Relaxed structures: I-42d SiO2(100) on P21/c As2Se3(010)

3 cells of SiO2(100) on 2 of As2Se3(010), with [011] along [100]; the film is strained by +1.0% and −3.4% in the plane and +1.0% along its normal. The learned potential PET-MAD placed the film on the substrate, for up to three pairs of terminations. DFT then relaxed up to 6 Å on each side of the interface, with the rest of the substrate held and the rest of the film rigid, and the same atoms of each slab alone.

The strained slab of I-42d SiO2(100) alone (96 O and 48 Si atoms), relaxed in r2SCAN+rVV10:
144
Lattice="8.6126 0 0 -0.1093 12.1222 0 0 0 33.6" pbc="T T F"
O 2.77 0.541 7.201
O 5.596 4.562 7.197
O 8.433 8.61 7.202
O 7.277 2.343 7.731
O 1.499 6.385 7.732
O 4.33 10.426 7.728
Si 6.765 3.916 7.902
Si 0.987 7.958 7.905
Si 3.821 11.999 7.902
O 5.136 0.769 8.559
O 7.968 4.811 8.557
O 2.191 8.851 8.561
Si 6.482 1.547 8.887
Si 0.704 5.587 8.887
Si 3.539 9.629 8.886
O 6.039 3.129 9.586
O 0.26 7.168 9.587
O 3.096 11.211 9.584
O 7.425 0.475 9.663
O 1.646 4.516 9.662
O 4.484 8.557 9.661
O 2.23 1.723 10.028
O 5.064 5.763 10.028
O 7.897 9.802 10.029
Si 2.381 0.188 10.563
Si 2.227 3.275 10.557
Si 5.215 4.228 10.564
Si 5.061 7.316 10.557
Si 8.049 8.268 10.564
Si 7.895 11.355 10.557
O 3.769 3.621 10.893
O 6.603 7.66 10.894
O 0.826 11.702 10.89
O 3.283 0.222 11.909
O 1.33 3.285 11.912
O 6.119 4.264 11.909
O 4.164 7.326 11.911
O 0.34 8.305 11.91
O 7 11.366 11.912
O 6.607 1.753 12.526
O 0.829 5.794 12.526
O 3.663 9.835 12.526
Si 6.624 0.236 13.091
Si 6.598 3.269 13.091
Si 0.846 4.277 13.091
Si 0.82 7.31 13.091
Si 3.68 8.318 13.091
Si 3.655 11.351 13.091
O 8.028 3.775 13.637
O 2.25 7.815 13.637
O 5.084 11.856 13.637
O 7.66 0.18 14.324
O 5.561 3.325 14.324
O 1.882 4.221 14.324
O 8.396 7.366 14.324
O 4.717 8.262 14.324
O 2.618 11.406 14.324
O 2.307 1.753 15.011
O 5.141 5.794 15.011
O 7.976 9.834 15.011
Si 2.318 0.236 15.558
Si 2.292 3.269 15.558
Si 5.152 4.277 15.558
Si 5.127 7.31 15.558
Si 7.987 8.318 15.558
Si 7.961 11.351 15.558
O 3.722 3.775 16.105
O 6.556 7.815 16.105
O 0.778 11.856 16.105
O 3.354 0.18 16.792
O 1.255 3.325 16.791
O 6.189 4.221 16.792
O 4.089 7.366 16.791
O 0.411 8.262 16.792
O 6.924 11.406 16.791
O 6.613 1.753 17.479
O 0.835 5.794 17.479
O 3.669 9.834 17.479
Si 6.624 0.236 18.026
Si 6.598 3.269 18.026
Si 0.846 4.277 18.026
Si 0.82 7.31 18.026
Si 3.68 8.318 18.026
Si 3.655 11.351 18.026
O 8.028 3.775 18.572
O 2.25 7.815 18.572
O 5.084 11.856 18.572
O 7.66 0.18 19.259
O 5.561 3.325 19.259
O 1.882 4.221 19.259
O 8.396 7.366 19.259
O 4.717 8.262 19.259
O 2.618 11.406 19.259
O 2.307 1.753 19.946
O 5.141 5.794 19.946
O 7.976 9.834 19.946
Si 2.318 0.236 20.493
Si 2.292 3.269 20.493
Si 5.152 4.277 20.493
Si 5.127 7.31 20.493
Si 7.987 8.318 20.493
Si 7.961 11.351 20.493
O 3.722 3.775 21.039
O 6.556 7.815 21.039
O 0.778 11.856 21.039
O 3.345 0.176 21.741
O 1.246 3.338 21.721
O 6.18 4.216 21.741
O 4.08 7.379 21.721
O 0.402 8.257 21.741
O 6.915 11.42 21.721
O 6.736 1.769 22.488
O 0.958 5.809 22.488
O 3.793 9.85 22.488
Si 6.703 0.236 22.998
Si 6.665 3.296 22.967
Si 0.924 4.277 22.998
Si 0.887 7.337 22.967
Si 3.759 8.317 22.998
Si 3.721 11.377 22.967
O 8.059 3.864 23.525
O 2.28 7.904 23.525
O 5.115 11.945 23.525
O 7.816 0.06 24.155
O 5.531 3.312 24.172
O 2.038 4.101 24.155
O 8.366 7.353 24.172
O 4.872 8.142 24.155
O 2.588 11.394 24.172
Si 1.88 0.237 25.112
O 2.367 1.712 25.072
Si 4.715 4.278 25.112
O 5.201 5.752 25.072
Si 7.549 8.319 25.112
O 8.036 9.793 25.072
Si 2.027 3.298 25.623
Si 4.861 7.339 25.623
Si 7.695 11.38 25.623
O 3.623 3.705 26.07
O 6.458 7.746 26.07
O 0.68 11.787 26.07
O 0.842 3.414 26.56
O 3.676 7.455 26.56
O 6.51 11.495 26.56
